Relaxed crystal structures

ZnAl2Si2 (P4/mmm), relaxed in r2SCAN:
{"group": "P4/mmm", "cell": {"a": 2.758, "c": 10.098}, "sites": [["Zn", "1a", 0, 0, 0], ["Al", "2h", 0.5, 0.5, 0.1931], ["Si", "2g", 0, 0, 0.3797]]}

ZnAl2Si2 (P-3m1), relaxed in r2SCAN:
{"group": "P-3m1", "cell": {"a": 3.989, "c": 6.486}, "sites": [["Zn", "1a", 0, 0, 0], ["Si", "2d", "1/3", "2/3", 0.2262], ["Al", "2d", "1/3", "2/3", 0.6256]]}

ZnAl2Si2 (P42/nmc), relaxed in r2SCAN:
{"group": "P4_2/nmc", "origin": 1, "cell": {"a": 8.224, "c": 11.672}, "sites": [["Zn", "8g", 0, 0.2228, 0.1125], ["Al", "8g", 0, 0.2602, 0.3768], ["Al", "8g", 0, 0.2518, 0.6303], ["Si", "4c", 0, 0, 0.2513], ["Si", "4d", 0, 0.5, 0.2477], ["Si", "8f", 0.2495, 0.2495, 0]]}

ZnAl2Si2 (Pmma), relaxed in r2SCAN:
{"group": "Pmma", "cell": {"a": 3.902, "b": 3.898, "c": 91.337}, "sites": [["Si", "2e", 0.25, 0, 0.0074], ["Si", "2f", 0.25, 0.5, 0.0221], ["Si", "2f", 0.75, 0.5, 0.0369], ["Si", "2e", 0.75, 0, 0.0517], ["Si", "2e", 0.25, 0, 0.0664], ["Si", "2f", 0.25, 0.5, 0.0812], ["Si", "2f", 0.75, 0.5, 0.0959], ["Si", "2e", 0.75, 0, 0.1107], ["Si", "2e", 0.25, 0, 0.1254], ["Si", "2f", 0.25, 0.5, 0.1402], ["Si", "2f", 0.75, 0.5, 0.155], ["Si", "2e", 0.75, 0, 0.1697], ["Si", "2e", 0.25, 0, 0.1845], ["Si", "2f", 0.25, 0.5, 0.1992], ["Si", "2f", 0.75, 0.5, 0.214], ["Si", "2e", 0.75, 0, 0.2296], ["Al", "2e", 0.25, 0, 0.2478], ["Al", "2f", 0.75, 0.5, 0.25], ["Al", "2e", 0.75, 0, 0.2718], ["Al", "2f", 0.25, 0.5, 0.2711], ["Al", "2e", 0.25, 0, 0.2937], ["Al", "2f", 0.75, 0.5, 0.294], ["Al", "2e", 0.75, 0, 0.3163], ["Al", "2f", 0.25, 0.5, 0.3161], ["Al", "2e", 0.25, 0, 0.3385], ["Al", "2f", 0.75, 0.5, 0.3386], ["Al", "2e", 0.75, 0, 0.361], ["Al", "2f", 0.25, 0.5, 0.3609], ["Al", "2e", 0.25, 0, 0.3831], ["Al", "2f", 0.75, 0.5, 0.3832], ["Al", "2e", 0.75, 0, 0.4057], ["Al", "2f", 0.25, 0.5, 0.4057], ["Zn", "2e", 0.25, 0, 0.4272], ["Zn", "2f", 0.75, 0.5, 0.4273], ["Zn", "2e", 0.75, 0, 0.448], ["Zn", "2f", 0.25, 0.5, 0.4479], ["Zn", "2e", 0.25, 0, 0.4687], ["Zn", "2f", 0.75, 0.5, 0.4687], ["Zn", "2e", 0.75, 0, 0.4896], ["Zn", "2f", 0.25, 0.5, 0.4896]]}

ZnAl2Si2 (P2/c), relaxed in r2SCAN:
{"group": "P2/c", "cell": {"a": 3.902, "b": 91.729, "c": 3.902, "beta": 90.25}, "sites": [["Si", "2e", 0, 0.0073, 0.25], ["Si", "2f", 0.5, 0.022, 0.25], ["Si", "2f", 0.5, 0.0367, 0.75], ["Si", "2e", 0, 0.0514, 0.75], ["Si", "2e", 0, 0.0661, 0.25], ["Si", "2f", 0.5, 0.0808, 0.25], ["Si", "2f", 0.5, 0.0955, 0.75], ["Si", "2e", 0, 0.1102, 0.75], ["Si", "2e", 0, 0.1249, 0.25], ["Si", "2f", 0.5, 0.1396, 0.25], ["Si", "2f", 0.5, 0.1543, 0.75], ["Si", "2e", 0, 0.1689, 0.75], ["Si", "2e", 0, 0.1836, 0.25], ["Si", "2f", 0.5, 0.1983, 0.25], ["Si", "2f", 0.5, 0.2132, 0.75], ["Si", "2e", 0, 0.2278, 0.75], ["Al", "4g", 0.2521, 0.2506, 0.0075], ["Al", "4g", 0.2476, 0.2725, 0.5025], ["Al", "4g", 0.25, 0.2948, -0.0001], ["Al", "4g", 0.2499, 0.3172, 0.5002], ["Al", "4g", 0.2501, 0.3394, -0.0001], ["Al", "4g", 0.2501, 0.3617, 0.5], ["Al", "4g", 0.2498, 0.3839, 0], ["Al", "4g", 0.2496, 0.4063, 0.5], ["Zn", "4g", 0.2496, 0.4277, 0], ["Zn", "4g", 0.2499, 0.4484, 0.5], ["Zn", "4g", 0.25, 0.469, 0.0002], ["Zn", "4g", 0.25, 0.4896, 0.5002]]}

ZnAl2Si2 (C2/m), relaxed in r2SCAN:
{"group": "C2/m", "cell": {"a": 130.405, "b": 3.886, "c": 5.517, "beta": 89.84}, "sites": [["Si", "4i", 0.0073, 0, 0.1254], ["Si", "4i", 0.0073, 0.5, 0.3736], ["Si", "4i", 0.022, 0, 0.8727], ["Si", "4i", 0.022, 0.5, 0.6245], ["Si", "4i", 0.0367, 0, 0.1236], ["Si", "4i", 0.0367, 0.5, 0.3718], ["Si", "4i", 0.0514, 0, 0.8708], ["Si", "4i", 0.0514, 0.5, 0.6227], ["Si", "4i", 0.066, 0, 0.1221], ["Si", "4i", 0.0661, 0.5, 0.37], ["Si", "4i", 0.0807, 0, 0.8684], ["Si", "4i", 0.0808, 0.5, 0.6213], ["Si", "4i", 0.095, 0, 0.1257], ["Si", "4i", 0.0956, 0.5, 0.3689], ["Si", "4i", 0.1097, 0, 0.877], ["Si", "4i", 0.1101, 0.5, 0.6176], ["Zn", "4i", 0.1256, 0, 0.097], ["Zn", "4i", 0.1244, 0, 0.5706], ["Zn", "4i", 0.1342, 0.5, 0.3558], ["Zn", "4i", 0.1359, 0.5, 0.8673], ["Zn", "4i", 0.146, 0, 0.1219], ["Zn", "4i", 0.145, 0, 0.623], ["Zn", "4i", 0.1554, 0.5, 0.3785], ["Zn", "4i", 0.1563, 0.5, 0.8759], ["Al", "4i", 0.1668, 0, 0.1275], ["Al", "4i", 0.1665, 0, 0.6245], ["Al", "4i", 0.1779, 0.5, 0.3761], ["Al", "4i", 0.1778, 0.5, 0.8748], ["Al", "4i", 0.1889, 0, 0.1242], ["Al", "4i", 0.1889, 0, 0.6248], ["Al", "4i", 0.2, 0.5, 0.3739], ["Al", "4i", 0.2001, 0.5, 0.8743], ["Al", "4i", 0.2112, 0, 0.1243], ["Al", "4i", 0.2111, 0, 0.6237], ["Al", "4i", 0.2223, 0.5, 0.3744], ["Al", "4i", 0.2223, 0.5, 0.874], ["Al", "4i", 0.2334, 0, 0.1247], ["Al", "4i", 0.2334, 0, 0.6244], ["Al", "4i", 0.2445, 0.5, 0.3748], ["Al", "4i", 0.2444, 0.5, 0.8749]]}

ZnAl2Si2 (Cmcm), relaxed in r2SCAN:
{"group": "Cmcm", "cell": {"a": 3.891, "b": 185.315, "c": 3.906}, "sites": [["Si", "4c", 0, 0.0036, 0.25], ["Si", "4c", 0.5, 0.0109, 0.25], ["Si", "4c", 0.5, 0.0182, 0.75], ["Si", "4c", 0, 0.0255, 0.75], ["Si", "4c", 0, 0.0327, 0.25], ["Si", "4c", 0.5, 0.04, 0.25], ["Si", "4c", 0.5, 0.0473, 0.75], ["Si", "4c", 0, 0.0546, 0.75], ["Si", "4c", 0, 0.0618, 0.25], ["Si", "4c", 0.5, 0.0691, 0.25], ["Si", "4c", 0.5, 0.0764, 0.75], ["Si", "4c", 0, 0.0837, 0.75], ["Si", "4c", 0, 0.091, 0.25], ["Si", "4c", 0.5, 0.0982, 0.25], ["Si", "4c", 0.5, 0.1055, 0.75], ["Si", "4c", 0, 0.1128, 0.75], ["Al", "4c", 0, 0.1208, 0.25], ["Al", "4c", 0, 0.1314, 0.75], ["Al", "4c", 0.5, 0.1312, 0.25], ["Al", "4c", 0, 0.1426, 0.25], ["Al", "4c", 0.5, 0.1423, 0.75], ["Al", "4c", 0, 0.1536, 0.75], ["Al", "4c", 0.5, 0.1536, 0.25], ["Al", "4c", 0, 0.1646, 0.25], ["Al", "4c", 0.5, 0.1646, 0.75], ["Al", "4c", 0, 0.1756, 0.75], ["Al", "4c", 0.5, 0.1756, 0.25], ["Al", "4c", 0, 0.1867, 0.25], ["Al", "4c", 0.5, 0.1866, 0.75], ["Al", "4c", 0, 0.1978, 0.75], ["Al", "4c", 0.5, 0.1977, 0.25], ["Al", "4c", 0, 0.2088, 0.25], ["Zn", "4c", 0.5, 0.2087, 0.75], ["Zn", "4c", 0, 0.2193, 0.75], ["Zn", "4c", 0.5, 0.2192, 0.25], ["Zn", "4c", 0, 0.2295, 0.25], ["Zn", "4c", 0.5, 0.2295, 0.75], ["Zn", "4c", 0, 0.2397, 0.75], ["Zn", "4c", 0.5, 0.2397, 0.25], ["Zn", "4c", 0, 0.25, 0.25]]}

ZnAl2Si2 (Pmm2), relaxed in r2SCAN:
{"group": "Pmm2", "cell": {"a": 3.914, "b": 3.887, "c": 91.295}, "sites": [["Si", "1a", 0, 0, 0.0074], ["Si", "1b", 0, 0.5, 0.0222], ["Si", "1d", 0.5, 0.5, 0.0369], ["Si", "1c", 0.5, 0, 0.0517], ["Si", "1a", 0, 0, 0.0665], ["Si", "1b", 0, 0.5, 0.0813], ["Si", "1d", 0.5, 0.5, 0.096], ["Si", "1c", 0.5, 0, 0.1108], ["Si", "1a", 0, 0, 0.1255], ["Si", "1b", 0, 0.5, 0.1403], ["Si", "1d", 0.5, 0.5, 0.155], ["Si", "1c", 0.5, 0, 0.1698], ["Si", "1a", 0, 0, 0.1845], ["Si", "1b", 0, 0.5, 0.1993], ["Si", "1d", 0.5, 0.5, 0.214], ["Si", "1c", 0.5, 0, 0.2297], ["Al", "1a", 0, 0, 0.2478], ["Al", "1d", 0.5, 0.5, 0.2502], ["Al", "1c", 0.5, 0, 0.272], ["Al", "1b", 0, 0.5, 0.2712], ["Al", "1a", 0, 0, 0.2938], ["Al", "1d", 0.5, 0.5, 0.294], ["Al", "1c", 0.5, 0, 0.3163], ["Al", "1b", 0, 0.5, 0.3162], ["Al", "1a", 0, 0, 0.3386], ["Al", "1d", 0.5, 0.5, 0.3387], ["Al", "1c", 0.5, 0, 0.361], ["Al", "1b", 0, 0.5, 0.361], ["Al", "1a", 0, 0, 0.3833], ["Al", "1d", 0.5, 0.5, 0.3834], ["Al", "1c", 0.5, 0, 0.4057], ["Al", "1b", 0, 0.5, 0.4057], ["Al", "1a", 0, 0, 0.428], ["Al", "1d", 0.5, 0.5, 0.4281], ["Al", "1c", 0.5, 0, 0.4503], ["Al", "1b", 0, 0.5, 0.4503], ["Al", "1a", 0, 0, 0.4727], ["Al", "1d", 0.5, 0.5, 0.4727], ["Al", "1c", 0.5, 0, 0.495], ["Al", "1b", 0, 0.5, 0.495], ["Al", "1a", 0, 0, 0.5174], ["Al", "1d", 0.5, 0.5, 0.5174], ["Al", "1c", 0.5, 0, 0.5397], ["Al", "1b", 0, 0.5, 0.5397], ["Al", "1a", 0, 0, 0.562], ["Al", "1d", 0.5, 0.5, 0.562], ["Al", "1c", 0.5, 0, 0.5844], ["Al", "1b", 0, 0.5, 0.5845], ["Zn", "1a", 0, 0, 0.606], ["Zn", "1d", 0.5, 0.5, 0.6061], ["Zn", "1c", 0.5, 0, 0.6268], ["Zn", "1b", 0, 0.5, 0.6268], ["Zn", "1a", 0, 0, 0.6475], ["Zn", "1d", 0.5, 0.5, 0.6476], ["Zn", "1c", 0.5, 0, 0.6685], ["Zn", "1b", 0, 0.5, 0.6683], ["Zn", "1a", 0, 0, 0.6895], ["Zn", "1d", 0.5, 0.5, 0.6891], ["Zn", "1c", 0.5, 0, 0.71], ["Zn", "1b", 0, 0.5, 0.7103], ["Zn", "1a", 0, 0, 0.7302], ["Zn", "1d", 0.5, 0.5, 0.7318], ["Zn", "1c", 0.5, 0, 0.7538], ["Zn", "1b", 0, 0.5, 0.7506], ["Si", "1a", 0, 0, 0.7706], ["Si", "1b", 0, 0.5, 0.7861], ["Si", "1d", 0.5, 0.5, 0.8008], ["Si", "1c", 0.5, 0, 0.8155], ["Si", "1a", 0, 0, 0.8302], ["Si", "1b", 0, 0.5, 0.8451], ["Si", "1d", 0.5, 0.5, 0.8598], ["Si", "1c", 0.5, 0, 0.8746], ["Si", "1a", 0, 0, 0.8893], ["Si", "1b", 0, 0.5, 0.9041], ["Si", "1d", 0.5, 0.5, 0.9188], ["Si", "1c", 0.5, 0, 0.9336], ["Si", "1a", 0, 0, 0.9483], ["Si", "1b", 0, 0.5, 0.9632], ["Si", "1d", 0.5, 0.5, 0.9779], ["Si", "1c", 0.5, 0, 0.9927]]}

ZnAl2Si2 (P3), relaxed in r2SCAN:
{"group": "P3", "cell": {"a": 7.567, "c": 28.273}, "sites": [["Si", "1a", 0, 0, 0], ["Si", "3d", 0.5018, -0.0043, 0.0026], ["Si", "1b", "1/3", "2/3", 0.0341], ["Si", "3d", 0.8294, 0.6658, 0.0312], ["Si", "1b", "1/3", "2/3", 0.1164], ["Si", "3d", 0.8318, 0.6672, 0.1151], ["Si", "1c", "2/3", "1/3", 0.144], ["Si", "3d", 0.1677, 0.333, 0.1441], ["Si", "1c", "2/3", "1/3", 0.228], ["Si", "3d", 0.1658, 0.334, 0.2272], ["Si", "1a", 0, 0, 0.2545], ["Si", "3d", 0.5013, -0.0012, 0.2564], ["Si", "1a", 0, 0, 0.3368], ["Si", "3d", 0.503, -0.0016, 0.3404], ["Si", "1b", "1/3", "2/3", 0.374], ["Si", "3d", 0.8307, 0.6705, 0.3689], ["Al", "1c", "2/3", "1/3", 0.4553], ["Al", "3d", 0.8083, 0.7573, 0.4538], ["Al", "3d", 0.5257, 0.9042, 0.4537], ["Al", "1a", 0, 0, 0.5343], ["Al", "3d", 0.1446, 0.4304, 0.5343], ["Al", "3d", 0.8565, 0.5735, 0.5346], ["Al", "1b", "1/3", "2/3", 0.615], ["Al", "3d", 0.4754, 0.0948, 0.6158], ["Al", "3d", 0.1908, 0.2384, 0.6158], ["Al", "1c", "2/3", "1/3", 0.6958], ["Al", "3d", 0.8098, 0.7614, 0.696], ["Al", "3d", 0.5241, 0.9034, 0.696], ["Al", "1a", 0, 0, 0.7766], ["Al", "3d", 0.142, 0.4272, 0.7757], ["Zn", "3d", 0.8564, 0.5739, 0.7731], ["Zn", "1b", "1/3", "2/3", 0.8519], ["Zn", "3d", 0.4808, 0.1099, 0.8497], ["Zn", "3d", 0.21, 0.2438, 0.8513], ["Zn", "3d", 0.8005, 0.7733, 0.9244], ["Zn", "3d", 0.5155, 0.9195, 0.9212]]}

MgAl2Si2 (P42/nmc), relaxed in r2SCAN:
{"group": "P4_2/nmc", "origin": 1, "cell": {"a": 8.444, "c": 11.984}, "sites": [["Mg", "8g", 0, 0.2154, 0.109], ["Al", "8g", 0, 0.2579, 0.3757], ["Al", "8g", 0, 0.2508, 0.6281], ["Si", "4c", 0, 0, 0.2634], ["Si", "4d", 0, 0.5, 0.2464], ["Si", "8f", 0.2612, 0.2612, 0]]}

ZnAl2Si2 (Cmcm), relaxed in r2SCAN:
{"group": "Cmcm", "cell": {"a": 3.894, "b": 183.313, "c": 3.922}, "sites": [["Si", "4c", 0, 0.0037, 0.25], ["Si", "4c", 0.5, 0.011, 0.25], ["Si", "4c", 0.5, 0.0183, 0.75], ["Si", "4c", 0, 0.0257, 0.75], ["Si", "4c", 0, 0.033, 0.25], ["Si", "4c", 0.5, 0.0404, 0.25], ["Si", "4c", 0.5, 0.0477, 0.75], ["Si", "4c", 0, 0.0551, 0.75], ["Si", "4c", 0, 0.0624, 0.25], ["Si", "4c", 0.5, 0.0698, 0.25], ["Si", "4c", 0.5, 0.0771, 0.75], ["Si", "4c", 0, 0.0844, 0.75], ["Si", "4c", 0, 0.0918, 0.25], ["Si", "4c", 0.5, 0.0991, 0.25], ["Si", "4c", 0.5, 0.1064, 0.75], ["Si", "4c", 0, 0.1137, 0.75], ["Zn", "4c", 0, 0.1207, 0.25], ["Al", "4c", 0, 0.1293, 0.75], ["Zn", "4c", 0.5, 0.1305, 0.25], ["Al", "4c", 0, 0.1411, 0.25], ["Al", "4c", 0.5, 0.1408, 0.75], ["Al", "4c", 0, 0.1521, 0.75], ["Al", "4c", 0.5, 0.1524, 0.25], ["Al", "4c", 0, 0.1634, 0.25], ["Al", "4c", 0.5, 0.1633, 0.75], ["Al", "4c", 0, 0.1744, 0.75], ["Al", "4c", 0.5, 0.1745, 0.25], ["Al", "4c", 0, 0.1855, 0.25], ["Al", "4c", 0.5, 0.1855, 0.75], ["Al", "4c", 0, 0.1966, 0.75], ["Al", "4c", 0.5, 0.1966, 0.25], ["Al", "4c", 0, 0.2077, 0.25], ["Al", "4c", 0.5, 0.2077, 0.75], ["Al", "4c", 0, 0.2188, 0.75], ["Zn", "4c", 0.5, 0.2187, 0.25], ["Zn", "4c", 0, 0.2294, 0.25], ["Zn", "4c", 0.5, 0.2294, 0.75], ["Zn", "4c", 0, 0.2397, 0.75], ["Zn", "4c", 0.5, 0.2397, 0.25], ["Zn", "4c", 0, 0.25, 0.25]]}
